Relaxed point defects in Ba3TiO5 (I4/mcm)

Each is one defect in a periodic cell, named by the atoms that it adds and removes. Nearby atoms may have rearranged, and its site needn't be the most stable one. Unless it was free, the lattice is the bulk crystal's, which may come from another functional.

Ti in place of one O atom (Ba24O39Ti9, charge -3, atomic moments summing to 0.8 μB), loosely relaxed in r2SCAN:
72
Lattice="-7.3085 -7.3085 0 7.3085 -7.3085 0 0 0 11.8959" pbc="T T T"
Ba -1.264 -9.62 0.024
Ba 1.327 -4.936 0.012
Ba -1.359 -2.285 0.071
O -0.89 -11.815 1.709
O 5.106 -7.819 1.74
O 2.947 -5.937 1.774
O 0.992 -2.649 1.791
O -2.67 -8.392 1.896
O -4.72 -6.4 1.857
O -1.029 -4.685 1.881
Ti 1.954 -9.27 2.691
Ti 3.72 -7.243 2.796
Ti -3.736 -7.427 2.989
Ti 0.006 -3.632 2.957
Ba -0.02 -14.537 3.054
Ba -3.55 -11.015 3.104
Ti 0.033 -10.971 3.105
Ba -0.23 -7.202 3.171
Ba -3.664 -4.063 3.22
O -4.753 -8.447 4.078
O 1.012 -4.644 4.075
O -0.984 -2.598 4.072
O 0.856 -12.245 4.211
O 2.565 -8.171 4.21
O -2.718 -6.446 4.153
O -1.158 -10.092 4.253
O 4.631 -6.369 4.251
Ba 4.89 -8.611 5.892
O -0.078 -7.29 5.918
Ba 2.364 -6.049 5.915
O -3.672 -3.73 5.9
O 3.589 -3.673 5.915
Ba -1.312 -12.297 5.972
Ba 1.25 -9.688 5.956
Ba -2.414 -8.655 5.988
Ba -5.021 -6.092 6.019
Ba -1.311 -4.964 5.98
Ba 1.249 -2.413 5.984
O -0.022 -0.094 6.032
O 1.033 -11.973 7.814
O -1.056 -9.937 7.827
O 2.646 -8.33 7.797
O -2.656 -6.308 7.763
O 4.637 -6.257 7.839
O 1.006 -4.691 7.826
O -1.073 -2.707 7.787
O -4.673 -8.399 7.855
Ti 0.01 -10.94 8.903
Ba 3.656 -10.945 8.935
Ti -3.644 -7.316 8.903
Ti 3.649 -7.315 8.918
Ti -0.034 -3.68 8.921
Ba 0.008 -7.3 8.966
Ba 7.283 -7.317 8.978
Ba 3.663 -3.673 8.953
O -0.998 -11.975 9.966
O 1.001 -9.919 10.026
O -2.59 -8.259 10.021
O 4.727 -8.313 9.981
O -4.648 -6.28 9.98
O 2.626 -6.299 10.02
O -1.037 -4.737 9.979
O 0.951 -2.645 10.035
O -3.577 -3.692 11.549
O -3.666 -10.884 11.603
O -7.228 -7.303 11.628
O -0.014 -7.219 11.657
Ba 1.331 -12.23 11.892
Ba -4.955 -8.597 11.857
Ba 2.378 -8.543 11.881
Ba -2.355 -6.004 11.865
Ba 5.014 -5.901 11.853

Ti in place of one Ba atom (Ba23O40Ti9, charge +2), loosely relaxed in r2SCAN:
72
Lattice="-7.3085 -7.3085 0 7.3085 -7.3085 0 0 0 11.8959" pbc="T T T"
Ba -4.782 -8.439 0
O -1.019 -6.949 0.016
Ba 5.001 -5.956 -0.001
Ba -1.136 -2.091 0.001
O 0.013 -14.545 0.093
O -0.941 -4.536 1.543
O 1.03 -9.939 1.789
O 4.483 -8.519 1.804
O 2.491 -6.472 1.774
O -1.054 -11.951 1.883
O 1.106 -2.584 1.941
O -2.773 -8.545 2.01
O -4.82 -6.388 1.988
Ti 0.013 -10.943 2.938
Ti 3.588 -7.382 2.93
Ti 0.02 -3.634 2.914
Ti -3.649 -7.314 2.999
Ba -7.234 -7.247 3.04
Ba -3.602 -10.917 3.064
Ba -0.058 -7.326 3.104
Ba -3.674 -3.719 3.089
O 4.65 -6.343 3.985
O -2.525 -6.213 3.956
O 0.958 -4.724 3.997
O -1.021 -2.67 4.021
O 1.02 -11.959 4.061
O -0.955 -9.914 4.081
O 2.599 -8.324 4.11
O -4.618 -8.23 4.244
Ba -1.312 -12.28 5.943
Ba 1.273 -9.695 5.948
Ba -2.357 -8.609 5.943
Ba 4.936 -8.604 5.942
Ba -4.959 -6.009 5.947
Ba 2.35 -6.028 5.949
Ba -1.28 -4.94 5.949
O -3.633 -3.662 5.91
O 3.652 -3.685 5.9
Ba 1.303 -2.348 5.944
O -0.007 -7.291 5.977
O 7.275 -7.311 6.002
O -4.592 -8.256 7.64
O 1.041 -11.932 7.819
O -0.984 -9.936 7.825
O 2.626 -8.352 7.785
O 4.615 -6.311 7.903
O -2.555 -6.183 7.948
O 0.984 -4.687 7.887
O -1.058 -2.694 7.883
Ba 0.048 -14.563 8.811
Ba -0.07 -7.324 8.797
Ba -3.672 -3.712 8.821
Ba -3.601 -10.903 8.853
Ti -3.664 -7.311 8.893
Ti 0.016 -10.951 8.955
Ti 3.582 -7.374 8.963
Ti 0.021 -3.629 8.981
O -2.76 -8.514 9.886
O -4.877 -6.428 9.898
O -1.008 -12.002 10.012
O 1.074 -2.544 9.951
O 1.023 -9.937 10.103
O 4.511 -8.473 10.1
O 2.454 -6.49 10.108
O -0.898 -4.568 10.351
O -3.597 -10.956 11.835
O -3.329 -4.525 11.837
Ba 1.36 -12.349 11.892
Ba -1.402 -9.593 11.894
Ba 2.388 -8.632 11.892
Ti -1.713 -5.306 11.891
Ba 1.549 -4.799 11.894

Ti in place of one Ba atom (Ba23O40Ti9, charge +1, atomic moments summing to 0.8 μB), loosely relaxed in r2SCAN:
72
Lattice="-7.3085 -7.3085 0 7.3085 -7.3085 0 0 0 11.8959" pbc="T T T"
Ba 1.41 -12.339 0.003
Ba 5.019 -5.943 -0.001
Ba -1.188 -2.189 0.047
O -0.577 -6.932 0.192
O 0.009 -14.562 0.323
O 2.652 -6.337 1.748
O -1.123 -4.565 1.714
O 1.098 -10.01 1.782
O 4.416 -8.584 1.848
O -1.163 -11.803 1.872
O 1.138 -2.739 1.862
O -2.832 -8.583 1.96
O -4.694 -6.286 1.99
Ti -0.005 -10.911 2.939
Ti 3.598 -7.366 2.935
Ti -0.005 -3.668 2.913
Ba -7.231 -7.258 3.021
Ti -3.64 -7.345 3.003
Ba -0.054 -7.27 2.971
Ba -3.663 -3.756 2.993
Ba 3.659 -3.666 3.035
O -2.478 -6.375 4.036
O 4.742 -6.42 3.99
O 0.89 -4.798 4.008
O -0.901 -2.572 4.032
O 0.892 -12.026 4.065
O -0.876 -9.79 4.067
O 2.481 -8.171 4.104
O -4.71 -8.209 4.197
O -3.635 -3.668 5.666
O 3.652 -3.693 5.724
Ba -1.319 -12.283 5.947
Ba 1.293 -9.67 5.946
Ba -2.344 -8.613 5.943
Ba 4.932 -8.638 5.914
Ba -4.968 -5.994 5.949
Ba -1.294 -4.949 5.947
Ba 1.297 -2.356 5.947
Ba 2.317 -6.028 5.979
O -0.016 -7.29 6.22
O 7.269 -7.311 6.166
O -4.557 -8.363 7.696
O 1.174 -11.829 7.828
O -1.069 -10.069 7.826
O 2.788 -8.477 7.786
O 4.543 -6.22 7.904
O -2.73 -6.125 7.858
O 1.078 -4.548 7.858
O -1.151 -2.759 7.889
Ba -3.609 -10.882 8.873
Ti -3.698 -7.289 8.891
Ba -0.107 -7.309 8.891
Ba 7.291 -7.298 8.853
Ba -3.622 -3.702 8.932
Ti 0.047 -10.964 8.954
Ti 3.593 -7.362 8.958
Ti -0.016 -3.656 8.981
O -2.636 -8.338 9.905
O -4.939 -6.486 9.933
O -0.839 -12.123 10.022
O 2.375 -6.534 10.038
O 0.911 -2.513 10.033
O 0.943 -9.855 10.11
O 4.615 -8.308 10.151
O -0.908 -4.78 10.179
O -3.6 -10.953 11.569
O -3.273 -4.249 11.698
Ba 1.466 -4.83 11.848
Ba -1.386 -9.553 11.891
Ba 2.359 -8.586 11.894
Ba -4.825 -8.479 11.895
Ti -1.783 -5.445 11.894
